Relaxed point defects in YZr2N3 (I4/mmm)

Each is one defect in a periodic cell, named by the atoms that it adds and removes. Nearby atoms may have rearranged, and its site needn't be the most stable one. Unless it was free, the lattice is the bulk crystal's, which may come from another functional.

One interstitial Be atom (BeN36Y12Zr24), relaxed in r2SCAN with the lattice free:
73
Lattice="-6.6455 6.6455 0 -1.6717 -8.3172 7.0068 1.6717 8.3172 7.0068" pbc="T T T"
Y -6.643 6.622 0.035
Zr -4.694 4.994 2.233
N -3.359 0.033 2.369
Zr -1.667 1.705 2.355
N -3.288 3.279 2.369
N 0.023 3.32 2.404
N -6.651 3.487 2.503
N -6.642 6.471 2.503
Be -6.646 4.979 3.498
N -1.492 -1.671 4.493
N -5.155 4.984 4.493
Zr -3.372 0 4.642
N -4.946 1.621 4.627
N -1.701 1.692 4.627
Zr -3.275 3.313 4.642
N -1.66 5.002 4.592
Zr -3.306 6.669 4.642
N -4.943 8.363 4.629
Zr -3.343 9.967 4.646
Zr 0.007 3.363 4.668
Zr -0.003 6.632 4.65
Zr 0.015 0.286 4.763
Zr -6.661 3.026 4.763
Y -1.669 -5.035 7.031
N -6.63 -3.34 7.001
N -3.289 -3.335 6.963
Y -4.95 -1.67 6.972
Y -1.644 -1.669 6.961
N -6.649 -0.049 7.04
N -3.289 -0.007 6.989
N -0.003 0.022 7.003
Y -4.975 1.619 7.03
Y -1.671 1.693 7.03
N -6.644 3.291 7.003
N -3.358 3.32 6.989
N 0.002 3.362 7.04
Y -5.003 4.982 6.961
Y -1.697 4.982 6.972
N -3.358 6.648 6.963
N -0.017 6.653 7.001
Y -4.978 8.347 7.031
Y -1.689 8.322 6.973
N 0.012 9.939 7.014
N -3.315 10.008 7.014
Y -4.977 11.653 7.042
Zr -0.282 6.636 9.24
Zr -3.288 -3.33 9.335
Zr -3.359 6.643 9.335
N -4.934 -1.635 9.374
N -1.631 -1.647 9.38
Zr -6.628 0.003 9.361
Zr -3.33 -0.035 9.357
N -1.672 1.648 9.411
N -4.975 1.664 9.411
Zr -6.665 3.305 9.353
Zr -3.317 3.347 9.357
Zr -0.019 3.31 9.361
N -1.713 4.948 9.374
N -5.015 4.959 9.38
Zr -6.628 6.653 9.353
N -4.998 8.31 9.411
Zr -3.308 9.925 9.361
N -3.315 0.005 11.599
N -0.021 -0.036 11.63
N -6.626 3.348 11.63
N -3.332 3.308 11.599
N -0.032 3.267 11.636
Zr -1.67 4.961 11.649
N -3.315 6.628 11.599
Zr -1.633 1.663 11.653
Zr -4.972 4.998 11.657
Zr -4.983 8.267 11.675
Y -3.287 3.308 13.98
